Relaxed surfaces of ThNi2Be2Ru (Cmmm)

Miller indices refer to the conventional cell with roughly a = 5.0 Å, b = 9.3 Å, c = 3.5 Å. A slab's termination, or an adsorbate's site, needn't be the most stable one. Unless it was free, the lattice is the bulk crystal's, which may come from another functional.

A (010) slab (6 Be, 6 Ni, 3 Ru and 3 Th atoms), relaxed in r2SCAN with the first 6 atoms held:
18
Lattice="3.4158 0 0 0 4.9799 0 0 0 28.0349" pbc="T T F"
Ru 1.708 0 12.505
Th 0 2.49 12.505
Be 0 0 14.175
Ni 1.708 1.245 14.853
Ni 1.708 3.735 14.853
Be 0 2.49 15.53
Th 0 0 7.945
Ru 1.708 2.49 7.875
Be 0 2.49 9.477
Ni 1.708 1.238 10.153
Ni 1.708 3.742 10.153
Be 0 0 10.862
Th 0 0 17.189
Ru 1.708 2.49 17.2
Be 0 2.49 19.014
Ni 1.708 1.192 19.44
Ni 1.708 3.788 19.44
Be 0 0 20.129

A (201) slab (24 Be, 24 Ni, 12 Ru and 12 Th atoms), relaxed in r2SCAN:
72
Lattice="8.454 0 0 0 9.3902 0 0 0 27.6926" pbc="T T F"
Ru 7.904 0 8.141
Be 1.439 1.284 8.691
Be 5.78 3.284 8.706
Be 5.78 6.106 8.706
Be 1.439 8.106 8.691
Th 5.391 0 8.794
Th 1.034 4.695 8.89
Ni 7.863 2.324 9.012
Ni 7.863 7.066 9.012
Ni 3.728 2.413 9.058
Ni 3.728 6.977 9.058
Ru 2.876 0 9.945
Ru 7.061 4.695 9.921
Ni 1.875 2.372 10.657
Ni 6.096 2.356 10.73
Th 4.145 4.695 10.679
Ni 1.875 7.019 10.657
Ni 6.096 7.034 10.73
Th 8.341 0 10.787
Be 4.01 1.679 11.037
Be 4.01 7.711 11.037
Be 8.229 3.023 11.05
Be 8.229 6.367 11.05
Ru 5.489 0 11.817
Ru 1.267 4.695 11.782
Be 6.928 1.709 12.689
Be 2.711 3.011 12.656
Be 2.711 6.379 12.656
Be 6.928 7.681 12.689
Ni 0.609 2.351 12.935
Ni 4.817 2.355 12.919
Ni 0.609 7.039 12.935
Ni 4.817 7.035 12.919
Th 2.486 0 12.994
Th 6.708 4.695 13.001
Ru 3.974 4.695 13.833
Ru 8.188 0 13.86
Th 5.454 0 14.692
Th 1.222 4.695 14.699
Ni 3.099 2.344 14.758
Ni 7.345 2.34 14.774
Ni 3.099 7.046 14.758
Ni 7.345 7.05 14.774
Be 0.997 1.684 15.036
Be 5.234 2.986 15.003
Be 5.234 6.404 15.003
Be 0.997 7.706 15.036
Ru 2.441 0 15.911
Ru 6.672 4.695 15.875
Be 3.932 1.672 16.642
Be 3.932 7.718 16.642
Be 8.151 3.016 16.655
Be 8.151 6.374 16.655
Th 3.821 4.695 16.905
Th 8.017 0 17.014
Ni 1.833 2.324 17.035
Ni 6.065 2.339 16.962
Ni 1.833 7.067 17.035
Ni 6.065 7.051 16.962
Ru 0.831 4.695 17.748
Ru 5.101 0 17.772
Ni 8.433 2.282 18.635
Ni 8.433 7.108 18.635
Ni 4.299 2.371 18.681
Ni 4.299 7.019 18.681
Th 2.673 0 18.802
Th 6.77 4.695 18.899
Be 6.381 1.411 18.986
Be 2.269 3.411 19.002
Be 2.269 5.979 19.002
Be 6.381 7.979 18.986
Ru 4.258 4.695 19.551

A (131) slab (20 Be, 20 Ni, 10 Ru and 10 Th atoms), relaxed in r2SCAN:
60
Lattice="6.0388 0 0 -0.2424 12.6328 0 0 0 26.0891" pbc="T T F"
Ni 0.161 0.431 8.184
Be 4.095 0.18 8.77
Th 2.264 2.73 8.781
Be 5.748 4.692 8.838
Be 3.905 6.513 8.823
Th 2.194 9.122 8.849
Be 5.747 10.981 8.801
Ru 4.869 2.398 8.986
Ni 1.732 5.597 9.047
Ni 1.774 11.93 8.992
Ru 4.845 8.646 9.055
Ni 3.93 4.715 9.941
Ni 3.906 11.002 9.964
Th 0.178 0.685 10.91
Ru 3.17 0.655 10.942
Ni 0.064 3.853 10.877
Th 0.043 7.009 10.913
Ru 3.007 6.997 10.941
Ni 0.005 10.154 10.891
Be 2.025 4.791 10.969
Be 1.955 11.121 10.967
Be 4.119 2.817 11.06
Be 4.041 9.115 11.093
Ni 2.109 2.87 11.957
Ni 2.013 9.2 11.984
Be 0.123 2.92 12.944
Ni 4.165 1.952 13.036
Ru 1.087 5.096 13.045
Th 4.107 5.096 13.045
Be -0.003 9.226 12.955
Ru 0.966 11.412 13.045
Th 3.985 11.412 13.045
Be 2.177 0.965 13.134
Be 2.051 7.271 13.145
Ni 4.048 8.239 13.053
Ni 0.161 0.992 14.105
Ni 0.066 7.321 14.132
Be 4.172 1.076 14.996
Be 4.094 7.375 15.029
Ru 5.207 3.195 15.148
Be 0.15 5.401 15.12
Ru 5.043 9.537 15.148
Be -0.023 11.703 15.123
Ni 2.169 0.037 15.198
Th 2.132 3.182 15.176
Ni 2.11 6.339 15.212
Th 1.997 9.506 15.179
Ni 4.283 5.476 16.148
Ni 4.065 11.822 16.125
Ru 3.368 1.545 17.034
Ni 0.443 4.595 17.042
Ru 3.345 7.794 17.103
Ni 0.158 10.894 17.098
Th -0.019 1.07 17.24
Be 4.309 3.678 17.266
Be 2.465 5.499 17.251
Th -0.09 7.461 17.308
Be 4.118 10.012 17.319
Be 2.224 11.843 17.288
Ni 2.014 9.761 17.905

A (221) slab (24 Be, 24 Ni, 12 Ru and 12 Th atoms), relaxed in r2SCAN:
72
Lattice="8.454 0 0 -2.9334 10.2161 0 0 0 26.7165" pbc="T T F"
Th 5.158 10.087 8.035
Be 2.763 3.658 8.448
Be 1.571 8.839 8.359
Ni 0.831 2.771 8.807
Ru 5.745 0.518 8.947
Ni 4.81 2.914 8.888
Ni 3.607 8.087 8.916
Ni -0.571 8.322 8.903
Ru 3.867 5.567 8.979
Be 5.707 7.154 9
Be 6.992 2.494 9.099
Th 2.797 0.792 9.507
Th 1.096 5.882 9.551
Be 5.753 4.55 9.974
Ni -2.386 8.821 10.478
Ni 1.848 8.8 10.52
Ru -0.1 1.164 10.567
Ni -0.691 3.778 10.642
Ni 3.444 3.764 10.639
Be 3.938 9.538 10.563
Ru -1.371 6.368 10.665
Be 1.389 3.064 10.827
Be -0.229 8.34 11.006
Th 4.07 6.632 11.44
Th 5.438 1.709 11.592
Be 1.398 0.006 12.008
Be -0.172 5.209 12.275
Ni 1.89 4.519 12.393
Ni 6.131 4.544 12.355
Ru 1.216 7.088 12.429
Ru 2.698 1.986 12.458
Ni 0.565 9.691 12.483
Ni 4.819 9.681 12.528
Be 2.672 9.007 12.566
Be 3.984 3.964 12.802
Th -0.091 2.325 13.294
Th -1.722 7.538 13.422
Be 2.657 5.899 13.915
Ni 1.822 0.182 14.189
Ni 6.076 0.172 14.233
Be 3.969 0.857 14.151
Ru 5.425 2.776 14.288
Ni 4.751 5.344 14.323
Ru 3.943 7.878 14.259
Be 6.813 4.654 14.441
Ni 0.51 5.319 14.362
Be 5.243 9.858 14.709
Th 1.203 8.154 15.125
Th 2.571 3.232 15.276
Be 6.87 1.523 15.711
Be 5.252 6.799 15.89
Ru -0.442 3.495 16.052
Ni -1.122 6.085 16.074
Ni 3.197 6.1 16.077
Ru -1.713 8.7 16.149
Be 2.703 0.325 16.153
Ni 0.573 1.043 16.239
Ni 4.793 1.063 16.197
Be 0.888 5.313 16.742
Th 5.545 3.982 17.166
Th 3.844 9.072 17.209
Be -0.351 7.369 17.617
Be 0.934 2.709 17.717
Ru 2.774 4.297 17.738
Ni 7.212 1.542 17.814
Ni 3.034 1.776 17.8
Ni 1.831 6.95 17.829
Ru 0.896 9.346 17.769
Ni 5.81 7.093 17.909
Be 3.878 6.206 18.269
Be 5.07 1.025 18.357
Th -1.451 9.993 18.682

A (111) slab (20 Be, 20 Ni, 10 Ru and 10 Th atoms), relaxed in r2SCAN:
60
Lattice="6.0388 0 0 1.9321 9.8036 0 0 0 29.1103" pbc="T T F"
Ni 2.128 3.822 8.18
Be 4.088 4.776 8.286
Be 2.063 9.653 8.494
Th 3.709 1.693 9.019
Th 1.638 6.416 9.023
Ni 5.897 4.048 9.213
Ru 0.893 1.746 9.338
Ni 3.877 8.935 9.313
Ru 4.88 6.628 9.377
Be 5.936 8.614 9.966
Be 1.798 3.692 10.214
Ni 3.804 4.488 10.461
Ni 7.845 9.4 10.557
Be 1.864 0.492 11.003
Be 5.817 5.322 11.019
Th 3.731 7.346 11.817
Ru 6.8 7.34 11.819
Ni 5.753 9.788 11.834
Ru 2.816 2.442 11.874
Th 5.751 2.389 11.853
Ni 1.79 4.928 11.918
Be 3.783 4.438 12.694
Be 7.715 9.332 12.76
Ni 1.754 0.386 13.202
Ni 5.756 5.308 13.229
Be 3.754 1.213 13.688
Be 1.685 6.175 13.705
Ni 3.671 5.683 14.528
Ni 5.747 0.792 14.582
Th 1.69 3.237 14.555
Ru 4.709 3.237 14.555
Ru 2.656 8.139 14.555
Th 5.675 8.139 14.555
Be 1.694 0.3 15.406
Be 5.665 5.262 15.423
Ni 3.663 1.167 15.881
Ni 1.626 6.089 15.909
Be 5.635 2.037 16.416
Be 3.635 6.946 16.351
Ni 1.589 1.547 17.193
Ru 6.602 4.033 17.237
Th 3.668 4.085 17.257
Ni 5.597 6.49 17.276
Ru 4.55 8.938 17.291
Th 7.62 8.932 17.294
Be 3.602 1.153 18.092
Be 1.515 5.983 18.107
Ni 5.614 1.987 18.649
Ni 3.505 6.879 18.554
Be 1.581 2.783 18.896
Be 5.415 7.664 19.145
Ru 6.471 9.65 19.733
Ru 2.486 4.728 19.772
Ni 7.473 7.343 19.797
Ni 3.522 2.426 19.897
Th 1.742 0.059 20.087
Th 5.709 4.782 20.091
Be 3.249 6.625 20.616
Be 5.33 1.698 20.824
Ni 1.252 2.653 20.931

A (110) slab (16 Be, 16 Ni, 8 Ru and 8 Th atoms), relaxed in r2SCAN:
48
Lattice="6.3175 0 0 2.6238 5.7469 0 0 0 33.2179" pbc="T T F"
Ni 5.172 1.25 7.966
Th 1.812 1.277 8.221
Be 8.374 5.319 9.151
Be 4.311 2.805 9.345
Ru 3.736 0.562 9.949
Ni 4.085 4.895 10.008
Ni 6.143 1.709 10.056
Ru 2.098 3.213 10.061
Be 6.12 3.942 10.349
Be 1.725 1.105 11.055
Th 8.258 5.309 12.127
Ni 6.976 2.644 12.197
Ni 5.336 5.265 12.179
Th 4.025 2.579 12.321
Be 1.619 1.039 13.436
Be 6.201 3.986 13.807
Ni 3.534 0.358 14.403
Ru 5.825 1.707 14.406
Ni 1.794 3.066 14.401
Ru 3.974 4.591 14.394
Be 8.058 5.178 15.093
Be 3.72 2.391 15.313
Th 1.377 0.883 16.454
Ni 4.617 0.845 16.611
Ni 2.689 3.851 16.607
Th 5.929 3.812 16.764
Be 3.586 2.305 17.905
Be 8.189 5.265 18.125
Ru 3.331 0.105 18.824
Ni 5.512 1.629 18.817
Ru 1.481 2.989 18.812
Ni 3.771 4.338 18.815
Be 1.104 0.71 19.411
Be 5.686 3.657 19.782
Th 3.28 2.116 20.897
Ni 6.647 2.052 21.021
Ni 4.593 5.178 21.039
Th 7.989 5.133 21.091
Be 5.581 3.59 22.163
Be 1.185 0.753 22.868
Ru 5.208 1.483 23.157
Ni 7.48 2.987 23.162
Ni 5.845 5.547 23.21
Ru 3.569 4.134 23.269
Be 2.994 1.891 23.873
Be 7.873 5.123 24.067
Th 5.494 3.419 24.997
Ni 2.133 3.445 25.252

A (041) slab (24 Be, 24 Ni, 12 Ru and 12 Th atoms), relaxed in r2SCAN:
72
Lattice="8.6553 0 0 -2.8652 9.5387 0 0 0 27.2282" pbc="T T F"
Th -2.528 9.536 8.048
Be 4.094 1.262 8.414
Be 2.892 6.042 8.397
Ni 2.027 1.931 8.907
Ni 1.649 4.287 8.907
Ni 0.86 6.789 8.904
Ru 4.954 6.955 8.912
Ru 6.362 1.721 8.95
Ni -0.06 8.997 8.955
Be -0.05 2.819 9.106
Be -1.322 7.113 9.126
Th 4.933 4.07 9.574
Th 3.081 8.752 9.697
Be 0.055 5.19 10.132
Be 1.696 0.498 10.489
Ru 3.894 1.189 10.708
Ni 8.297 1.188 10.657
Ru 2.455 5.932 10.711
Ni -2.499 8.335 10.723
Ni 7.438 3.508 10.781
Ni 6.705 5.926 10.808
Be 4.646 6.682 11.123
Be 6.143 1.764 11.177
Th 1.938 3.22 11.575
Th 0.407 7.856 11.709
Be 4.717 9.237 12.184
Be 6.162 4.425 12.33
Ni 4.829 2.751 12.65
Ru -0.211 5.109 12.595
Ni 4.132 5.141 12.61
Ni 5.493 0.334 12.68
Ru 1.171 0.366 12.694
Ni 3.351 7.51 12.67
Be 3.444 1.054 13.014
Be 2.043 5.768 13.075
Th 7.86 2.336 13.594
Th 6.287 7.113 13.635
Be 3.448 3.681 14.153
Be 2.047 8.395 14.214
Ni -0.002 9.115 14.548
Ru 4.321 9.083 14.534
Ni 2.141 1.939 14.558
Ni 1.359 4.308 14.618
Ru 5.703 4.34 14.633
Ni 0.663 6.699 14.579
Be -0.67 5.024 14.898
Be 0.774 0.212 15.044
Th 5.085 1.593 15.52
Th 3.554 6.229 15.653
Be 0.846 2.768 16.106
Be -0.652 7.685 16.051
Ni 7.442 3.523 16.42
Ni 6.709 5.941 16.447
Ni 7.991 1.114 16.505
Ru 3.037 3.517 16.517
Ru 1.597 8.26 16.521
Ni 5.85 8.262 16.571
Be 3.796 8.951 16.739
Be 5.437 4.259 17.096
Th 2.41 0.697 17.532
Th 0.559 5.379 17.654
Be 6.813 2.336 18.103
Be 5.542 6.63 18.122
Ni 5.551 0.452 18.273
Ru 0.538 2.495 18.316
Ni 4.632 2.66 18.325
Ni 3.843 5.162 18.321
Ni 3.465 7.518 18.322
Ru -0.871 7.728 18.278
Be 2.6 3.407 18.832
Be 1.398 8.187 18.814
Th 5.155 9.451 19.18

A (021) slab (10 Be, 10 Ni, 5 Ru and 5 Th atoms), relaxed in r2SCAN with the first 11 atoms held:
30
Lattice="4.9799 0 0 2.4899 5.8062 0 0 0 28.4481" pbc="T T F"
Ru 2.49 4.579 11.953
Be 2.49 2.223 12.352
Ni 1.245 0.671 13.334
Ni 3.735 0.671 13.334
Th 4.98 3.574 13.334
Be 2.49 4.925 14.317
Ru 2.49 2.569 14.715
Be 2.49 0.214 15.114
Th 4.98 1.565 16.096
Ni 3.735 4.468 16.096
Ni 6.225 4.468 16.096
Th 2.49 2.036 7.835
Ni 3.75 4.776 7.98
Ni 6.209 4.776 7.98
Be 4.98 3.178 8.761
Ru 4.98 0.885 9.11
Be 2.49 4.296 9.651
Ni 1.259 2.684 10.531
Ni 3.721 2.684 10.531
Th 4.98 5.621 10.538
Be 4.98 1.121 11.515
Be 2.49 2.962 17.024
Ru 2.49 0.64 17.443
Be 4.98 4.144 17.808
Ni 1.226 2.544 18.743
Ni 3.754 2.544 18.743
Th 2.49 5.245 19.111
Be 2.49 1.201 19.847
Ru 4.98 4.708 19.928
Be 4.98 2.405 20.408

A (001) slab (10 Be, 10 Ni, 5 Ru and 5 Th atoms), relaxed in r2SCAN with the first 12 atoms held:
30
Lattice="4.9799 0 0 2.4899 4.6951 0 0 0 30.9911" pbc="T T F"
Ru 2.49 0 12.934
Ni 1.245 2.348 12.934
Ni 3.735 2.348 12.934
Th 0 0 14.642
Be 2.49 1.67 14.642
Be 4.98 3.025 14.642
Ru 2.49 0 16.35
Ni 1.245 2.348 16.35
Ni 3.735 2.348 16.35
Th 0 0 18.057
Be 2.49 1.67 18.057
Be 4.98 3.025 18.057
Th 0 0 7.837
Be 2.49 1.73 7.868
Be 4.98 2.965 7.868
Ru 2.49 0 9.451
Ni 1.245 2.348 9.512
Ni 3.735 2.348 9.512
Th 0 0 11.242
Be 2.49 1.664 11.217
Be 4.98 3.031 11.217
Ru 2.49 0 19.693
Ni 1.245 2.348 19.694
Ni 3.735 2.348 19.694
Be 2.49 1.676 21.36
Be 4.98 3.019 21.36
Th 0 0 21.716
Ru 2.49 0 22.84
Ni 1.245 2.348 22.995
Ni 3.735 2.348 22.995

A (150) slab (24 Be, 24 Ni, 12 Ru and 12 Th atoms), relaxed in r2SCAN:
72
Lattice="6.8316 0 0 0 13.3055 0 0 0 26.1634" pbc="T T F"
Ni 1.725 11.946 8.041
Th 0.015 5.466 8.274
Be 0.009 2.167 8.537
Be 3.411 2.653 8.703
Ni 1.866 1.025 8.876
Ru 1.495 7.805 8.857
Ru 5.323 7.803 8.864
Be 6.805 13.097 8.881
Ni 4.984 1.096 9
Be 3.486 12.847 8.97
Ni 1.513 3.368 9.515
Ni 5.328 3.413 9.503
Th 6.788 10.01 9.52
Th 3.376 9.807 9.672
Be 3.41 6.835 9.861
Be 3.413 4.332 10.303
Ru 1.677 12.209 10.44
Ru 5.178 12.159 10.357
Ni 1.625 5.698 10.478
Ni 5.204 5.705 10.483
Be 6.831 7.238 10.513
Be 0.002 4.275 10.818
Th 6.827 1.307 11.348
Th 3.411 1.379 11.378
Ni 1.843 7.981 11.384
Ni 4.977 7.975 11.386
Be 0.005 11.687 12.006
Be 3.418 11.711 11.974
Ru 1.771 3.684 12.172
Ru 5.056 3.69 12.167
Ni 1.703 10.306 12.238
Ni 5.124 10.302 12.229
Be 0 8.854 12.342
Be 3.412 8.971 12.536
Th 3.408 6.022 12.897
Ni 1.711 12.663 13.11
Ni 5.127 12.654 13.054
Th 6.824 5.989 13.266
Be 6.827 3.04 13.627
Be 3.416 3.157 13.821
Ni 1.708 1.709 13.934
Ni 5.119 1.705 13.926
Ru 1.641 8.321 13.996
Ru 5.187 8.327 13.991
Be 0.002 0.3 14.189
Be 3.421 0.324 14.158
Ni 1.561 4.036 14.778
Ni 5.259 4.03 14.78
Th 6.827 10.632 14.786
Th 3.411 10.704 14.816
Be 3.418 7.736 15.345
Be 3.415 4.773 15.65
Ni 1.788 6.306 15.681
Ni 5.041 6.313 15.686
Ru 5.093 13.108 15.723
Ru 1.762 13.158 15.807
Be 6.829 7.679 15.86
Be 6.826 5.176 16.302
Th 6.792 2.204 16.491
Th 3.372 2.001 16.644
Ni 4.928 8.643 16.648
Ni 1.913 8.598 16.661
Ni 1.569 10.915 17.163
Be 0.07 12.469 17.193
Ru 1.907 4.208 17.299
Ru 4.911 4.206 17.306
Ni 5.282 10.987 17.287
Be 3.389 12.22 17.282
Be 6.827 9.358 17.461
Be 3.425 9.844 17.626
Th 3.431 6.545 17.89
Ni 5.141 0.065 18.122

A (130) slab (10 Be, 10 Ni, 5 Ru and 5 Th atoms), relaxed in r2SCAN with the first 12 atoms held:
30
Lattice="3.4158 0 0 0 8.8228 0 0 0 27.6344" pbc="T T F"
Ru 1.708 1.718 11.874
Ni 1.708 6.129 11.874
Be 0 6.823 13.11
Th 0 3.826 13.199
Ni 1.708 8.237 13.199
Be 0 0.829 13.288
Ni 1.708 1.522 14.524
Ru 1.708 5.934 14.524
Be 0 2.216 15.76
Ni 1.708 3.631 15.849
Th 0 8.042 15.849
Be 0 5.045 15.939
Be 0 7.304 7.936
Be 0 1.089 8.111
Th 0 4.189 8.14
Ni 1.708 8.609 8.256
Ni 1.708 2.035 9.089
Ru 1.708 6.199 9.108
Be 0 2.582 10.485
Ni 1.708 4.007 10.546
Th 0 8.423 10.643
Be 0 5.43 10.682
Ni 1.708 5.76 17.139
Ru 1.708 1.358 17.187
Ni 1.708 7.837 18.44
Be 0 0.378 18.584
Th 0 3.475 18.55
Be 0 6.464 18.559
Ru 1.708 5.312 19.559
Ni 1.708 1.22 19.667

A (100) slab (10 Be, 10 Ni, 5 Ru and 5 Th atoms), relaxed in r2SCAN:
30
Lattice="3.4158 0 0 0 9.3902 0 0 0 28.0696" pbc="T T F"
Ni 1.708 2.582 8.033
Be 0 1.552 9.036
Be 0 7.834 9.111
Ru 1.708 0.013 9.199
Th 0 4.589 9.152
Ni 1.708 6.957 10.151
Ni 1.708 2.341 10.335
Ru 1.708 4.679 11.497
Be 0 6.36 11.484
Be 0 3.011 11.6
Th 0 9.384 11.566
Ni 1.708 2.37 12.81
Ni 1.708 7.008 12.77
Be 0 1.682 14.035
Th 0 4.725 14.035
Be 0 7.712 14.035
Ru 1.708 9.377 14.035
Ni 1.708 2.37 15.26
Ni 1.708 7.008 15.299
Be 0 3.011 16.47
Th 0 9.384 16.503
Ru 1.708 4.679 16.573
Be 0 6.36 16.586
Ni 1.708 2.341 17.735
Ni 1.708 6.957 17.918
Ru 1.708 0.013 18.871
Th 0 4.589 18.918
Be 0 1.552 19.033
Be 0 7.834 18.958
Ni 1.708 2.582 20.037

A (110) slab (32 Be, 32 Ni, 16 Ru and 16 Th atoms), relaxed in r2SCAN:
96
Lattice="6.3175 0 0 -1.0699 11.4938 0 0 0 33.2179" pbc="T T F"
Ni 1.379 7.481 7.897
Ni -0.351 9.433 7.911
Th 2.373 10.054 8.044
Th 4.693 6.909 8.113
Be 2.117 5.503 9.113
Be 4.979 11.245 9.114
Be 4.19 2.697 9.365
Be 0.521 8.449 9.572
Ru 3.92 0.336 9.922
Ni 4.107 4.893 9.936
Ru 0.111 6.233 9.989
Ni 2.48 7.522 10.015
Ru 4.554 9.105 10.004
Ni 6.086 1.754 10.075
Ru 2.054 3.352 10.105
Ni 0.481 10.548 10.053
Be -0.236 3.934 10.377
Be 1.795 1.125 10.655
Be 2.391 9.634 10.817
Be 4.369 6.892 10.963
Th 1.974 5.353 12.093
Th 4.697 11.144 12.126
Th 3.96 2.549 12.238
Ni 0.728 2.576 12.157
Ni 5.278 5.289 12.16
Ni 3.37 8.321 12.249
Ni 1.572 11.154 12.201
Th 0.259 8.283 12.43
Be 4.249 6.751 13.508
Be 1.635 1.089 13.552
Be -0.134 3.958 13.713
Be 2.512 9.756 13.711
Ni 3.553 0.352 14.406
Ru 5.825 1.721 14.403
Ni 1.774 3.102 14.393
Ru 3.982 4.575 14.383
Ni -0.14 6.071 14.403
Ru 2.151 7.458 14.434
Ni 4.414 8.831 14.428
Ru 0.29 10.36 14.416
Be 1.775 5.189 15.083
Be 4.385 10.953 15.089
Be 3.696 2.383 15.267
Be 0.016 8.126 15.35
Th 1.382 0.895 16.536
Th 3.991 6.618 16.514
Ni 4.61 0.861 16.615
Ni 2.696 3.835 16.603
Ni 0.921 6.568 16.607
Ni 5.315 9.621 16.611
Th 5.924 3.801 16.682
Th 2.244 9.572 16.704
Be -0.098 8.063 17.868
Be 3.609 2.313 17.951
Be 1.85 5.236 18.129
Be 4.46 11 18.135
Ru 3.323 0.12 18.835
Ni 5.532 1.593 18.825
Ru 1.481 2.974 18.815
Ni 3.752 4.343 18.812
Ru -0.372 5.83 18.802
Ni 1.822 7.358 18.79
Ru 4.084 8.732 18.784
Ni 0.058 10.118 18.815
Be 1.122 0.738 19.505
Be 3.724 6.434 19.507
Be 5.67 3.607 19.666
Be 1.987 9.438 19.71
Th -0.341 7.907 20.788
Th 3.346 2.146 20.979
Ni 4.663 5.036 21.017
Ni 2.866 7.868 20.969
Ni 0.26 2.119 21.061
Th 1.539 5.045 21.092
Th 4.262 10.836 21.125
Ni 0.958 10.901 21.057
Be 1.867 9.297 22.254
Be 3.844 6.555 22.401
Be 5.51 3.57 22.563
Be 1.224 0.761 22.841
Ru 5.252 1.343 23.113
Ni 1.219 2.941 23.143
Ni 5.755 5.641 23.165
Ru 1.682 7.084 23.214
Ni 3.755 8.668 23.202
Ru -0.193 9.957 23.229
Ru 3.386 4.359 23.296
Ni 2.129 11.297 23.282
Be -0.603 7.741 23.645
Be 3.116 1.998 23.853
Be 1.257 4.945 24.104
Be 4.118 10.687 24.105
Th 1.542 9.28 25.104
Th 3.862 6.135 25.174
Ni 0.269 6.756 25.307
Ni 4.857 8.708 25.321
